Computed properties of K2SrSnTe4 (I-42m)

This crystal was derived from Rb2SrSnTe4 (I-42m; itself a constructed crystal) by replacing Rb by K.

Method
The geometry is from HSE06 (our DFT code, 420 eV cutoff) under symmetry constraints. Single-point runs followed with MS2 (GPAW). Values from r2SCAN (our DFT code) and the machine-learned potential PET-MAD-S 1.6 follow a separate relaxation.

Computing times, on virtual CPUs of a shared Intel Xeon server
Method | k-points | One run
HSE06 (our DFT code) | 3×3×3 | 98 s on 2 CPUs
r2SCAN (our DFT code) | 4×4×4 | 2.1 min on 1 CPU
MS2 (GPAW) | 4×4×4 | not given
MS1 (VASP) | 4×4×4 | not given
HSE12s (our DFT code) | 3×3×3 | 91 s on 2 CPUs
PET-MAD-S 1.6 | n/a | under 1 s on 1 CPU
One run is the wall time to compute the 8-atom cell from scratch, at fixed geometry with those k-points, plus any analysis of its bands, orbitals and charges, which differs between methods. Semilocal runs correct the energies, forces and stresses of HSE06 (our DFT code) and HSE12s (our DFT code) for a coarse k-mesh, and a single run's time leaves them out.

Spin-orbit coupling is left out of the properties listed below, though the crystal holds Te.

Structure
Tetragonal, I-42m (No. 121), with a = 8.618 Å, c = 8.064 Å
K 4c (0, 1/2, 0)
Sr 2a (0, 0, 0)
Sn 2b (0, 0, 1/2)
Te 8i (0.316, 0.316, 0.203)

Sn has 4 Te at 2.77 Å.

Stability
At 0 K, HSE06 finds no imaginary vibration at the zone centre, though PET-MAD-S 1.6 finds it unstable, with imaginary vibration in a supercell of 64 atoms (down to 30i cm⁻¹).

Properties
Property | Method and value
Band gap (eV) | HSE06 gives 1.80, r2SCAN gives 1.29, MS2 gives 1.43
Formation energy (eV/atom) | HSE06 gives −1.059, r2SCAN gives −1.118, PET-MAD-S 1.6 gives −1.141
Volume per atom (Å³) | HSE06 gives 37.43, r2SCAN gives 37.17, PET-MAD-S 1.6 gives 36.86
Bulk modulus (GPa) | PET-MAD-S 1.6 gives 17
Harmonic-mean electron mass (m_e) | r2SCAN gives 0.400
Harmonic-mean hole mass (m_e) | r2SCAN gives 0.93
Shear modulus (GPa) | PET-MAD-S 1.6 gives 5
Highest TO phonon at Γ (cm⁻¹) | HSE06 gives 184, r2SCAN gives 179, PET-MAD-S 1.6 gives 177

In HSE06 the gap is direct. PBEsol in our DFT code disagrees on the band gap, giving 0.83 eV.